Relaxed crystal structures

Ca5Bi3 (P63/mcm), relaxed in r2SCAN+rVV10:
{"group": "P6_3/mcm", "cell": {"a": 9.161, "c": 7.054}, "sites": [["Ca", "4d", "1/3", "2/3", 0], ["Ca", "6g", 0.2498, 0, 0.25], ["Bi", "6g", 0.6105, 0, 0.25]]}

K2Zn3Bi3 (P63/mcm), relaxed in r2SCAN+rVV10:
{"group": "P6_3/mcm", "cell": {"a": 7.92, "c": 10.763}, "sites": [["K", "4d", "1/3", "2/3", 0], ["Zn", "6g", 0.333, 0, 0.25], ["Bi", "6g", 0.6676, 0, 0.25]]}

K2Zn2GaBi3 (Cmcm), relaxed in r2SCAN+rVV10:
{"group": "Cmcm", "cell": {"a": 13.766, "b": 7.959, "c": 10.806}, "sites": [["K", "8e", 0.332, 0, 0], ["Ga", "4c", 0, 0.3297, 0.25], ["Zn", "8g", 0.1652, 0.8343, 0.25], ["Bi", "4c", 0, 0.6645, 0.25], ["Bi", "8g", 0.332, 0.666, 0.25]]}

Ba2Ca3Bi3 (P63/mcm), relaxed in r2SCAN+rVV10:
{"group": "P6_3/mcm", "cell": {"a": 9.574, "c": 7.643}, "sites": [["Ba", "4d", "1/3", "2/3", 0], ["Ca", "6g", 0.2487, 0, 0.25], ["Bi", "6g", 0.6223, 0, 0.25]]}

Ba3Ca2Bi3 (P63/mcm), relaxed in r2SCAN+rVV10:
{"group": "P6_3/mcm", "cell": {"a": 9.873, "c": 7.369}, "sites": [["Ca", "4d", "1/3", "2/3", 0], ["Ba", "6g", 0.2534, 0, 0.25], ["Bi", "6g", 0.6043, 0, 0.25]]}

Ba2Mg3Bi3 (P63/mcm), relaxed in PBEsol:
{"group": "P6_3/mcm", "cell": {"a": 8.969, "c": 7.954}, "sites": [["Ba", "4d", "1/3", "2/3", 0], ["Mg", "6g", 0.2805, 0, 0.25], ["Bi", "6g", 0.6456, 0, 0.25]]}

K2Pt3Bi3 (P63/mcm), relaxed in PBEsol:
{"group": "P6_3/mcm", "cell": {"a": 7.28, "c": 12.094}, "sites": [["K", "4d", "1/3", "2/3", 0], ["Pt", "6g", 0.2146, 0, 0.25], ["Bi", "6g", 0.5782, 0, 0.25]]}

K2Ba3Bi3 (P63/mcm), relaxed in r2SCAN+rVV10:
{"group": "P6_3/mcm", "cell": {"a": 10.563, "c": 7.197}, "sites": [["K", "4d", "1/3", "2/3", 0], ["Ba", "6g", 0.3012, 0, 0.25], ["Bi", "6g", 0.6376, 0, 0.25]]}

Ba5Pb3 (P63/mcm), relaxed in r2SCAN+rVV10:
{"group": "P6_3/mcm", "cell": {"a": 10.47, "c": 7.607}, "sites": [["Ba", "4d", "1/3", "2/3", 0], ["Ba", "6g", 0.2797, 0, 0.25], ["Pb", "6g", 0.6189, 0, 0.25]]}
